Relaxed structures from a DFT study of an adlayer of cod on Ru(0001)

They can include metastable forms and reference structures, such as a clean host or a free molecule. Learned potentials proposed many of the starting structures, and made any amorphous part.

A slab (C40H60Ru100), relaxed in rev-vdW-DF2 with the first 50 atoms held:
200
Lattice="13.5531 0 0 -6.7765 11.7373 0 0 0 25" pbc="T T F"
Ru 0 1.565 6
Ru 2.711 1.565 6
Ru 5.421 1.565 6
Ru 8.132 1.565 6
Ru 10.842 1.565 6
Ru -1.355 3.912 6
Ru 1.355 3.912 6
Ru 4.066 3.912 6
Ru 6.777 3.912 6
Ru 9.487 3.912 6
Ru -2.711 6.26 6
Ru 0 6.26 6
Ru 2.711 6.26 6
Ru 5.421 6.26 6
Ru 8.132 6.26 6
Ru -4.066 8.607 6
Ru -1.355 8.607 6
Ru 1.355 8.607 6
Ru 4.066 8.607 6
Ru 6.776 8.607 6
Ru -5.421 10.955 6
Ru -2.711 10.955 6
Ru 0 10.955 6
Ru 2.711 10.955 6
Ru 5.421 10.955 6
Ru 1.355 0.782 8.138
Ru 4.066 0.782 8.138
Ru 6.777 0.782 8.138
Ru 9.487 0.782 8.138
Ru 12.198 0.782 8.138
Ru 0 3.13 8.138
Ru 2.711 3.13 8.138
Ru 5.421 3.13 8.138
Ru 8.132 3.13 8.138
Ru 10.843 3.13 8.138
Ru -1.355 5.477 8.138
Ru 1.355 5.477 8.138
Ru 4.066 5.477 8.138
Ru 6.777 5.477 8.138
Ru 9.487 5.477 8.138
Ru -2.711 7.825 8.138
Ru 0 7.825 8.138
Ru 2.711 7.825 8.138
Ru 5.421 7.825 8.138
Ru 8.132 7.825 8.138
Ru -4.066 10.172 8.138
Ru -1.355 10.172 8.138
Ru 1.355 10.172 8.138
Ru 4.066 10.172 8.138
Ru 6.777 10.172 8.138
Ru -0.006 1.558 10.27
Ru 2.712 1.567 10.279
Ru 5.428 1.558 10.272
Ru 8.141 1.552 10.266
Ru 10.833 1.551 10.266
Ru -1.349 3.905 10.271
Ru 1.365 3.899 10.266
Ru 4.056 3.898 10.266
Ru 6.77 3.905 10.27
Ru 9.489 3.914 10.279
Ru -2.72 6.246 10.265
Ru 8.141 6.247 10.266
Ru -0.006 6.253 10.27
Ru 2.712 6.262 10.279
Ru 5.428 6.253 10.271
Ru -4.065 8.609 10.279
Ru -1.348 8.6 10.271
Ru 1.365 8.594 10.265
Ru 4.056 8.593 10.265
Ru 6.77 8.6 10.27
Ru -5.412 10.941 10.266
Ru -2.72 10.941 10.265
Ru -0.006 10.948 10.27
Ru 5.428 10.947 10.271
Ru 2.712 10.957 10.279
Ru 6.766 0.77 12.312
Ru 12.214 0.77 12.312
Ru -0.011 3.117 12.312
Ru 5.438 3.117 12.312
Ru -1.339 5.465 12.312
Ru 6.765 5.465 12.312
Ru -0.011 7.812 12.312
Ru 5.438 7.812 12.312
Ru -1.339 10.16 12.312
Ru 6.766 10.16 12.312
Ru 1.314 0.767 12.354
Ru 4.109 0.764 12.353
Ru 8.09 3.115 12.354
Ru 10.886 3.111 12.353
Ru 1.314 5.462 12.354
Ru 4.109 5.459 12.353
Ru -2.667 7.806 12.353
Ru 8.09 7.81 12.354
Ru 1.314 10.157 12.354
Ru 4.11 10.154 12.353
Ru 9.493 0.667 12.49
Ru 2.717 3.014 12.49
Ru 9.493 5.362 12.489
Ru 2.716 7.71 12.49
Ru -4.06 10.057 12.49
H 1.565 0.907 14.234
H 3.859 0.908 14.232
H 8.343 3.255 14.234
H 10.637 3.259 14.234
H 1.566 5.604 14.235
H 3.86 5.606 14.234
H -2.917 7.953 14.233
H 8.342 7.951 14.236
H 1.565 10.297 14.235
H 3.859 10.297 14.233
C 1.984 1.993 14.271
C 3.438 1.994 14.272
C 8.76 4.342 14.271
C 10.214 4.344 14.272
C 1.984 6.69 14.272
C 3.438 6.691 14.272
C -4.792 9.037 14.272
C -3.338 9.039 14.272
C 1.984 11.383 14.272
C 3.438 11.383 14.272
H 7.006 0.719 14.929
H 11.971 0.714 14.932
H 0.229 3.067 14.926
H 5.194 3.061 14.935
H -1.584 5.414 14.935
H 7.004 5.416 14.924
H 0.229 7.764 14.928
H 5.194 7.761 14.933
H -1.582 10.109 14.931
H 7.006 10.11 14.929
C 7.985 0.396 15.337
C 10.99 0.395 15.338
C 1.208 2.745 15.335
C 4.213 2.741 15.34
C -2.566 5.095 15.339
C 7.982 5.094 15.334
C 1.208 7.442 15.336
C 4.213 7.441 15.339
C -5.567 9.789 15.337
C -2.563 9.788 15.338
H 8.515 1.323 15.608
H 10.463 1.323 15.609
H 1.738 3.671 15.607
H 3.686 3.67 15.611
H -3.094 6.023 15.607
H 8.511 6.021 15.606
H 1.737 8.369 15.607
H 3.684 8.369 15.608
H -5.038 10.716 15.606
H -3.091 10.715 15.61
H 0.234 1.081 16.267
H 5.174 1.071 16.271
H -1.601 3.43 16.279
H 7.012 3.428 16.264
H 0.238 5.776 16.268
H 5.179 5.776 16.274
H -1.595 8.121 16.271
H 7.016 8.124 16.272
H 0.238 10.468 16.27
H 5.178 10.463 16.27
C 0.93 1.887 16.572
C 4.482 1.881 16.577
C -2.297 4.238 16.579
C 7.704 4.236 16.571
C 0.932 6.585 16.573
C 4.484 6.584 16.577
C -2.289 8.93 16.575
C 7.712 8.932 16.575
C 0.933 11.276 16.574
C 4.485 11.272 16.575
H 7.125 0.143 17.297
H 11.848 0.136 17.299
C 2.031 1.216 17.35
H 0.345 2.492 17.294
H 5.068 2.481 17.301
H -1.714 4.843 17.303
H 7.116 4.839 17.291
H 0.346 7.188 17.295
H 5.068 7.188 17.3
H -1.704 9.533 17.299
H 7.128 9.537 17.298
C 3.376 1.214 17.352
C 8.806 3.569 17.351
C 10.151 3.57 17.354
C 2.035 5.916 17.351
C 3.379 5.916 17.352
C -4.738 8.262 17.351
C -3.393 8.261 17.351
C 2.036 10.607 17.351
C 3.381 10.605 17.352
H 1.599 0.563 18.12
H 3.804 0.56 18.124
H 8.374 2.917 18.122
H 10.579 2.918 18.128
H 1.604 5.263 18.123
H 3.809 5.263 18.125
H -2.964 7.607 18.123
H 8.384 7.609 18.122
H 1.605 9.953 18.123
H 3.81 9.951 18.123

A slab (C40H60Ru100), relaxed in rev-vdW-DF2 with the first 50 atoms held:
200
Lattice="13.5531 0 0 -6.7765 11.7373 0 0 0 25" pbc="T T F"
Ru 0 1.565 6
Ru 2.711 1.565 6
Ru 5.421 1.565 6
Ru 8.132 1.565 6
Ru 10.842 1.565 6
Ru -1.355 3.912 6
Ru 1.355 3.912 6
Ru 4.066 3.912 6
Ru 6.777 3.912 6
Ru 9.487 3.912 6
Ru -2.711 6.26 6
Ru 0 6.26 6
Ru 2.711 6.26 6
Ru 5.421 6.26 6
Ru 8.132 6.26 6
Ru -4.066 8.607 6
Ru -1.355 8.607 6
Ru 1.355 8.607 6
Ru 4.066 8.607 6
Ru 6.776 8.607 6
Ru -5.421 10.955 6
Ru -2.711 10.955 6
Ru 0 10.955 6
Ru 2.711 10.955 6
Ru 5.421 10.955 6
Ru 1.355 0.782 8.138
Ru 4.066 0.782 8.138
Ru 6.777 0.782 8.138
Ru 9.487 0.782 8.138
Ru 12.198 0.782 8.138
Ru 0 3.13 8.138
Ru 2.711 3.13 8.138
Ru 5.421 3.13 8.138
Ru 8.132 3.13 8.138
Ru 10.843 3.13 8.138
Ru -1.355 5.477 8.138
Ru 1.355 5.477 8.138
Ru 4.066 5.477 8.138
Ru 6.777 5.477 8.138
Ru 9.487 5.477 8.138
Ru -2.711 7.825 8.138
Ru 0 7.825 8.138
Ru 2.711 7.825 8.138
Ru 5.421 7.825 8.138
Ru 8.132 7.825 8.138
Ru -4.066 10.172 8.138
Ru -1.355 10.172 8.138
Ru 1.355 10.172 8.138
Ru 4.066 10.172 8.138
Ru 6.777 10.172 8.138
Ru -0.01 1.56 10.271
Ru 2.708 1.567 10.274
Ru 5.423 1.559 10.274
Ru 8.127 1.561 10.269
Ru 10.827 1.553 10.278
Ru -1.359 3.911 10.275
Ru 1.365 3.908 10.266
Ru 4.056 3.906 10.26
Ru 6.779 3.905 10.275
Ru 9.487 3.91 10.274
Ru 0.004 6.247 10.282
Ru -2.722 6.252 10.272
Ru 2.71 6.252 10.27
Ru 5.416 6.255 10.273
Ru 8.133 6.255 10.266
Ru -4.067 8.604 10.273
Ru -1.359 8.607 10.281
Ru 1.356 8.6 10.267
Ru 4.051 8.597 10.278
Ru 6.775 8.596 10.279
Ru -5.426 10.946 10.262
Ru -2.721 10.941 10.275
Ru -0.002 10.946 10.278
Ru 2.711 10.95 10.272
Ru 5.415 10.951 10.275
Ru 1.305 0.785 12.347
Ru 4.107 0.769 12.343
Ru 6.774 0.773 12.322
Ru 12.198 0.784 12.319
Ru -0.02 3.141 12.31
Ru 5.433 3.134 12.313
Ru 10.892 3.097 12.328
Ru 4.105 5.434 12.315
Ru -1.351 5.474 12.321
Ru 6.759 5.475 12.318
Ru -2.664 7.796 12.325
Ru -0.007 7.815 12.318
Ru 5.417 7.807 12.318
Ru 4.114 10.143 12.325
Ru -1.353 10.162 12.32
Ru 6.764 10.158 12.316
Ru 8.122 3.134 12.352
Ru 1.355 5.473 12.361
Ru 8.121 7.826 12.354
Ru 1.34 10.176 12.351
Ru 9.489 0.723 12.483
Ru 2.728 3.034 12.485
Ru 9.5 5.412 12.49
Ru 2.716 7.763 12.481
Ru -4.061 10.106 12.486
H 1.515 0.957 14.246
H 3.839 0.959 14.259
C 1.954 2.031 14.267
C 3.404 2.027 14.3
C 8.538 4.62 14.336
C 1.727 6.914 14.348
C -5.06 9.271 14.328
C 1.69 11.636 14.32
H 8.503 3.486 14.382
H 1.837 5.795 14.429
H 8.533 8.135 14.371
H 1.704 10.499 14.367
C 9.789 0.458 14.577
H 11.129 3.314 14.596
C 9.881 5.125 14.58
C 3.002 7.585 14.583
H -2.413 8.117 14.585
C -3.749 9.854 14.582
H 4.317 10.439 14.594
H 0.17 3.139 14.747
H 6.411 4.949 14.742
H 6.329 0.111 14.764
H 4.248 5.834 14.819
H 6.358 9.431 14.773
H 0.211 8.406 14.884
H 9.739 1.45 15.042
H 5.193 3.001 14.967
H 9.881 6.119 15.044
H -0.332 6.722 15.01
H 2.878 8.592 15.006
H 5.102 7.366 15.062
H -3.818 10.841 15.063
C 7.311 0.408 15.184
H 7.323 1.511 15.224
C 1.133 2.866 15.23
C 10.913 4.221 15.22
C 7.402 5.191 15.176
H 7.472 6.291 15.21
C 0.533 7.388 15.179
C -2.664 9.01 15.213
C 7.33 9.76 15.188
H -6.24 10.862 15.215
C 4.082 11.341 15.216
H 11.806 0.17 15.274
C 4.173 2.8 15.349
H -1.672 4.748 15.307
C 4.139 6.852 15.255
H -1.726 9.592 15.28
H 1.641 3.823 15.425
H 3.709 3.786 15.507
H 0.248 1.226 16.315
H 9.65 2.949 16.434
H 4.755 1.051 16.45
C 0.784 2.171 16.547
H -3.823 7.671 16.459
H 2.918 10.018 16.469
H 0.824 10.475 16.54
H 7.554 3.518 16.552
C 10.421 3.716 16.607
C 7.458 4.617 16.624
H 7.629 8.117 16.576
C -3.098 8.487 16.612
C 7.456 9.206 16.64
C 3.646 10.832 16.621
C 0.649 11.563 16.627
C 4.324 2.048 16.676
C 0.891 7.412 16.695
C 3.923 6.746 16.793
H 1.597 8.238 16.877
H 0.022 2.792 17.056
H 11.256 3.211 17.123
H 6.49 4.816 17.114
H -2.226 8.042 17.119
H 6.483 9.336 17.143
H 4.518 10.388 17.131
H -0.324 11.68 17.131
C 2.798 5.83 17.199
C 1.487 6.12 17.168
H 3.75 7.767 17.178
H 5.114 2.557 17.261
H 4.862 6.396 17.254
H -0.024 7.643 17.266
C 9.799 0.162 17.47
C 8.495 0.48 17.459
H 3.084 4.828 17.536
C 9.853 4.81 17.462
C 8.568 5.2 17.459
H 0.78 5.336 17.467
C -3.718 9.561 17.456
C -5.023 9.876 17.451
C 3.176 1.811 17.623
C 1.834 1.851 17.576
H 10.473 0.757 18.095
H 8.166 1.321 18.081
H -2.994 5.365 18.091
H 8.291 6.051 18.092
H -3.039 10.174 18.061
H -5.343 10.734 18.052
H 1.36 1.554 18.521
H 3.562 1.482 18.597

A slab (C40H60Ru100), relaxed in rev-vdW-DF2 with the first 50 atoms held:
200
Lattice="13.5531 0 0 -6.7765 11.7373 0 0 0 25" pbc="T T F"
Ru 0 1.565 6
Ru 2.711 1.565 6
Ru 5.421 1.565 6
Ru 8.132 1.565 6
Ru 10.842 1.565 6
Ru -1.355 3.912 6
Ru 1.355 3.912 6
Ru 4.066 3.912 6
Ru 6.777 3.912 6
Ru 9.487 3.912 6
Ru -2.711 6.26 6
Ru 0 6.26 6
Ru 2.711 6.26 6
Ru 5.421 6.26 6
Ru 8.132 6.26 6
Ru -4.066 8.607 6
Ru -1.355 8.607 6
Ru 1.355 8.607 6
Ru 4.066 8.607 6
Ru 6.776 8.607 6
Ru -5.421 10.955 6
Ru -2.711 10.955 6
Ru 0 10.955 6
Ru 2.711 10.955 6
Ru 5.421 10.955 6
Ru 1.355 0.782 8.138
Ru 4.066 0.782 8.138
Ru 6.777 0.782 8.138
Ru 9.487 0.782 8.138
Ru 12.198 0.782 8.138
Ru 0 3.13 8.138
Ru 2.711 3.13 8.138
Ru 5.421 3.13 8.138
Ru 8.132 3.13 8.138
Ru 10.843 3.13 8.138
Ru -1.355 5.477 8.138
Ru 1.355 5.477 8.138
Ru 4.066 5.477 8.138
Ru 6.777 5.477 8.138
Ru 9.487 5.477 8.138
Ru -2.711 7.825 8.138
Ru 0 7.825 8.138
Ru 2.711 7.825 8.138
Ru 5.421 7.825 8.138
Ru 8.132 7.825 8.138
Ru -4.066 10.172 8.138
Ru -1.355 10.172 8.138
Ru 1.355 10.172 8.138
Ru 4.066 10.172 8.138
Ru 6.777 10.172 8.138
Ru 0.007 1.571 10.264
Ru 2.717 1.576 10.281
Ru 5.424 1.573 10.267
Ru 8.146 1.563 10.266
Ru 10.841 1.561 10.281
Ru -1.339 3.909 10.28
Ru 1.359 3.914 10.274
Ru 4.065 3.923 10.271
Ru 6.782 3.906 10.268
Ru 9.488 3.916 10.276
Ru -2.699 6.269 10.286
Ru 0.002 6.258 10.274
Ru 2.72 6.251 10.263
Ru 5.42 6.256 10.273
Ru 8.142 6.264 10.266
Ru -4.058 8.611 10.272
Ru -1.355 8.622 10.266
Ru 1.362 8.606 10.269
Ru 4.071 8.614 10.266
Ru 6.798 8.603 10.28
Ru -2.702 10.948 10.261
Ru 5.433 10.947 10.274
Ru -5.417 10.951 10.275
Ru -0.002 10.952 10.273
Ru 2.716 10.966 10.261
Ru 12.222 0.74 12.347
Ru 1.379 0.776 12.317
Ru 4.065 0.795 12.313
Ru 5.427 3.113 12.315
Ru 8.122 3.136 12.314
Ru 10.829 3.173 12.347
Ru 6.8 5.434 12.344
Ru -1.337 5.491 12.324
Ru 1.368 5.532 12.321
Ru 9.508 5.484 12.32
Ru 0.01 7.8 12.31
Ru 2.701 7.829 12.309
Ru 5.404 7.87 12.346
Ru 1.388 10.139 12.345
Ru -4.054 10.227 12.32
Ru 4.079 10.16 12.31
Ru 6.792 10.177 12.322
Ru 6.767 0.822 12.351
Ru 2.717 3.134 12.364
Ru -2.703 7.828 12.364
Ru 9.583 0.834 12.489
Ru 0.064 3.167 12.496
Ru 4.15 5.524 12.489
Ru 8.199 7.852 12.486
Ru -1.275 10.222 12.486
H 6.807 0.511 14.227
H 11.968 0.875 14.245
H 6.557 5.571 14.232
H 5.388 7.58 14.237
H 1.147 10.237 14.219
C 10.825 0.683 14.28
C 10.069 1.924 14.307
H 10.747 2.856 14.268
C 5.406 5.407 14.269
C 4.679 6.664 14.275
C -0.01 10.082 14.253
C -0.712 11.354 14.266
C 1.247 2.744 14.369
H 2.188 3.359 14.441
C -4.115 7.446 14.358
H -3.217 8.123 14.434
C 0.059 3.556 14.597
C 8.199 8.182 14.589
H 1.031 5.484 14.797
H -4.517 10.171 14.806
H 4.029 10.336 14.842
H 0.613 0.728 14.939
H 4.31 0.666 14.921
H 5.375 3.338 14.875
H 8.953 5.38 14.922
H 2.88 7.661 14.911
H -0.089 8.014 14.876
H 2.357 0.999 15.029
H 8.252 2.867 14.977
H -0.769 2.984 15.047
H -0.72 5.53 15.044
H -2.881 5.798 15.043
H 7.411 7.554 15.035
H 7.28 10.086 15.029
C 1.381 1.475 15.21
C 0.182 4.918 15.242
C 9.654 6.191 15.207
C -5.328 9.545 15.24
C 5.128 4.333 15.303
C 3.627 6.953 15.325
C -0.292 9.02 15.298
C 3.787 11.321 15.294
C -1.749 11.664 15.324
C 9.014 2.162 15.368
H 4.052 4.293 15.529
H -2.337 10.761 15.548
H 2.713 11.28 15.536
H 8.473 1.228 15.584
H 3.067 6.035 15.558
H -1.362 9.019 15.554
H 1.63 8.994 16.238
H 6.021 1.537 16.32
H 7.025 4.399 16.307
H 4.687 8.541 16.296
H 5.691 11.355 16.293
H 10.043 3.739 16.384
C 0.58 9.171 16.545
C 5.626 0.538 16.593
C 5.953 4.491 16.582
C 4.207 7.585 16.591
C 4.62 11.45 16.57
C 1.22 1.808 16.724
C 9.588 2.765 16.652
C 9.439 6.516 16.716
C 0.377 4.802 16.782
C -5.143 9.435 16.781
H 0.16 2.038 16.914
H 8.364 6.687 16.884
C 2.081 2.952 17.172
H 5.764 3.608 17.223
H -0.444 4.173 17.174
C 1.715 4.244 17.194
H 0.249 5.803 17.226
C -3.325 7.706 17.173
H 3.364 7.895 17.24
H 0.355 8.331 17.233
H 7.634 8.746 17.161
C -3.772 8.972 17.198
H -5.349 10.42 17.231
H 4.426 10.558 17.196
H 4.796 0.76 17.294
H 1.463 0.903 17.307
H 8.741 3.034 17.314
H 9.72 5.631 17.312
C 0.591 10.429 17.372
C -0.065 11.602 17.39
C 11.288 0.904 17.481
C 10.598 2.056 17.512
H 3.109 2.706 17.468
H 2.462 4.975 17.523
C 5.848 5.699 17.474
C 5.19 6.87 17.477
H -2.287 7.518 17.473
H -3.077 9.752 17.529
H 7.044 0.531 18.199
H 1.343 10.345 18.169
H 11.958 0.777 18.342
H 6.503 5.571 18.347
H 10.828 2.672 18.393
H 5.423 7.493 18.351

A slab (C48H72Ru100), relaxed in rev-vdW-DF2 with the first 50 atoms held:
220
Lattice="13.5531 0 0 -6.7765 11.7373 0 0 0 25" pbc="T T F"
Ru 0 1.565 6
Ru 2.711 1.565 6
Ru 5.421 1.565 6
Ru 8.132 1.565 6
Ru 10.842 1.565 6
Ru -1.355 3.912 6
Ru 1.355 3.912 6
Ru 4.066 3.912 6
Ru 6.777 3.912 6
Ru 9.487 3.912 6
Ru -2.711 6.26 6
Ru 0 6.26 6
Ru 2.711 6.26 6
Ru 5.421 6.26 6
Ru 8.132 6.26 6
Ru -4.066 8.607 6
Ru -1.355 8.607 6
Ru 1.355 8.607 6
Ru 4.066 8.607 6
Ru 6.776 8.607 6
Ru -5.421 10.955 6
Ru -2.711 10.955 6
Ru 0 10.955 6
Ru 2.711 10.955 6
Ru 5.421 10.955 6
Ru 1.355 0.782 8.138
Ru 4.066 0.782 8.138
Ru 6.777 0.782 8.138
Ru 9.487 0.782 8.138
Ru 12.198 0.782 8.138
Ru 0 3.13 8.138
Ru 2.711 3.13 8.138
Ru 5.421 3.13 8.138
Ru 8.132 3.13 8.138
Ru 10.843 3.13 8.138
Ru -1.355 5.477 8.138
Ru 1.355 5.477 8.138
Ru 4.066 5.477 8.138
Ru 6.777 5.477 8.138
Ru 9.487 5.477 8.138
Ru -2.711 7.825 8.138
Ru 0 7.825 8.138
Ru 2.711 7.825 8.138
Ru 5.421 7.825 8.138
Ru 8.132 7.825 8.138
Ru -4.066 10.172 8.138
Ru -1.355 10.172 8.138
Ru 1.355 10.172 8.138
Ru 4.066 10.172 8.138
Ru 6.777 10.172 8.138
Ru 4.063 3.91 10.235
Ru 1.352 8.606 10.248
Ru -0.01 10.951 10.242
Ru -0.004 1.552 10.259
Ru 2.697 1.568 10.297
Ru 5.409 1.569 10.259
Ru 8.121 1.569 10.285
Ru 10.846 1.556 10.284
Ru -1.369 3.923 10.275
Ru 1.361 3.904 10.3
Ru 6.774 3.902 10.271
Ru 9.479 3.914 10.254
Ru -0.011 6.247 10.272
Ru 8.139 6.245 10.271
Ru -2.718 6.258 10.267
Ru 2.699 6.254 10.274
Ru 5.403 6.271 10.298
Ru -4.062 8.607 10.265
Ru -1.39 8.626 10.272
Ru 4.057 8.61 10.256
Ru 6.76 8.623 10.296
Ru -5.443 10.97 10.268
Ru -2.704 10.95 10.285
Ru 2.714 10.954 10.279
Ru 5.429 10.96 10.274
Ru 1.312 0.76 12.331
Ru 4.042 0.78 12.332
Ru 6.766 0.785 12.316
Ru 9.43 0.759 12.327
Ru -0.012 3.143 12.319
Ru 5.411 3.132 12.318
Ru 8.091 3.109 12.31
Ru 10.841 3.15 12.349
Ru 4.048 5.447 12.331
Ru -1.386 5.481 12.328
Ru 6.77 5.454 12.332
Ru -2.703 7.818 12.313
Ru -0.006 7.854 12.315
Ru 8.135 7.857 12.301
Ru -4.12 10.181 12.324
Ru 1.341 10.189 12.293
Ru 4.053 10.179 12.318
Ru 1.303 5.529 12.415
Ru 2.614 7.83 12.37
Ru 5.431 7.803 12.371
Ru 6.713 10.156 12.432
Ru 12.099 0.837 12.515
Ru 2.725 3.099 12.476
Ru 9.431 5.506 12.484
Ru -1.416 10.208 12.496
C 1.312 7.744 14.207
H 0.183 8.056 14.173
C 11.687 2.05 14.29
H 10.783 2.764 14.264
H 3.562 5.014 14.321
C 8.225 5.285 14.302
H 7.138 5.633 14.282
H 4.475 0.39 14.388
H 9.063 0.743 14.42
C 3.693 3.901 14.367
C 9.153 6.393 14.423
H 8.683 7.405 14.401
C 5.878 9.492 14.428
C -1.436 11.406 14.364
C 11.277 0.688 14.529
C 1.316 6.296 14.54
C 5.914 8.008 14.468
H -4.017 10.432 14.537
C 2.441 3.21 14.596
H 1.729 9.798 14.558
H 4.852 9.878 14.611
C -1.893 10.049 14.585
H 1.572 3.848 14.728
H -0.759 5.671 14.732
H 6.946 7.707 14.697
H 7.83 3.211 14.769
H -0.357 3.493 14.771
H 6.857 1.161 14.863
H 3.975 7.128 14.927
H 1.709 1.237 15.034
H 5.747 4.139 14.99
H 2.261 6.007 15.022
H -6.477 11.229 15.028
H 12.035 0.13 15.085
C 9.905 0.398 15.083
H -2.517 7.111 15.137
H 3.014 8.747 15.109
C 1.921 8.84 15.095
H -1.15 9.399 15.063
C 6.466 0.196 15.243
C -0.816 2.597 15.216
H 9.424 3.797 15.236
C 8.365 4.079 15.208
H -3.578 8.832 15.186
H 7.847 9.665 15.23
C -3.27 9.883 15.169
H 3.001 11.054 15.203
H 0.53 11.228 15.225
H -0.034 1.84 15.333
C 4.842 3.616 15.326
H 3.386 1.479 15.43
H 5.103 2.552 15.359
H -2.77 5.404 15.413
C 0.142 5.787 15.373
H 5.366 6.161 15.364
C -3.281 6.377 15.44
C 4.983 7.192 15.359
C 6.892 10.189 15.351
C 2.411 1.975 15.465
H 0.398 4.787 15.74
H 9.527 2.177 16.257
H -0.696 7.572 16.297
C 9.681 1.109 16.45
H 11.22 3.531 16.468
C 1.408 9.043 16.54
H 0.334 9.272 16.489
H -3.473 11.582 16.498
C -1.407 2.95 16.61
H 3.481 4.698 16.642
H 7.246 5.258 16.645
C -0.269 6.606 16.616
C -3.375 10.493 16.601
C 5.977 0.419 16.705
H 5.065 1.031 16.668
C 7.848 4.332 16.662
C 4.424 4.132 16.757
H 8.745 7.103 16.808
C 4.847 7.686 16.819
H 4.342 8.667 16.805
H 8.749 0.723 16.891
H 7.166 3.518 16.948
C -3.787 6.689 16.885
H 1.894 9.96 16.921
C 6.519 10.19 16.864
C 2.026 2.261 16.951
H 1.507 3.237 16.992
H 5.443 10.407 16.961
H -0.708 3.621 17.135
H 5.171 4.856 17.107
H -1.079 6.055 17.12
H -4.302 10.133 17.069
H 6.725 1.041 17.227
H 1.29 1.513 17.283
H 4.17 6.991 17.34
H -3.162 7.482 17.32
H 7.041 11.038 17.339
C 10.814 0.945 17.417
C 11.885 1.75 17.479
C 1.629 7.928 17.52
C -2.204 10.201 17.493
C -1.076 10.929 17.529
C 0.858 6.835 17.567
C 6.137 7.804 17.562
C 6.875 8.922 17.583
C 8.928 4.457 17.702
C 4.241 3.085 17.818
C 9.765 5.499 17.803
C 3.181 2.272 17.915
H 10.768 0.087 18.097
H 6.496 6.923 18.105
H 7.816 8.916 18.143
H -2.271 9.325 18.147
H 12.664 1.507 18.21
H 2.446 8.037 18.237
H -0.29 10.617 18.224
H 1.072 6.052 18.305
H 9.045 3.625 18.403
H 5.043 2.981 18.557
H -3.025 5.473 18.589
H 3.16 1.538 18.727
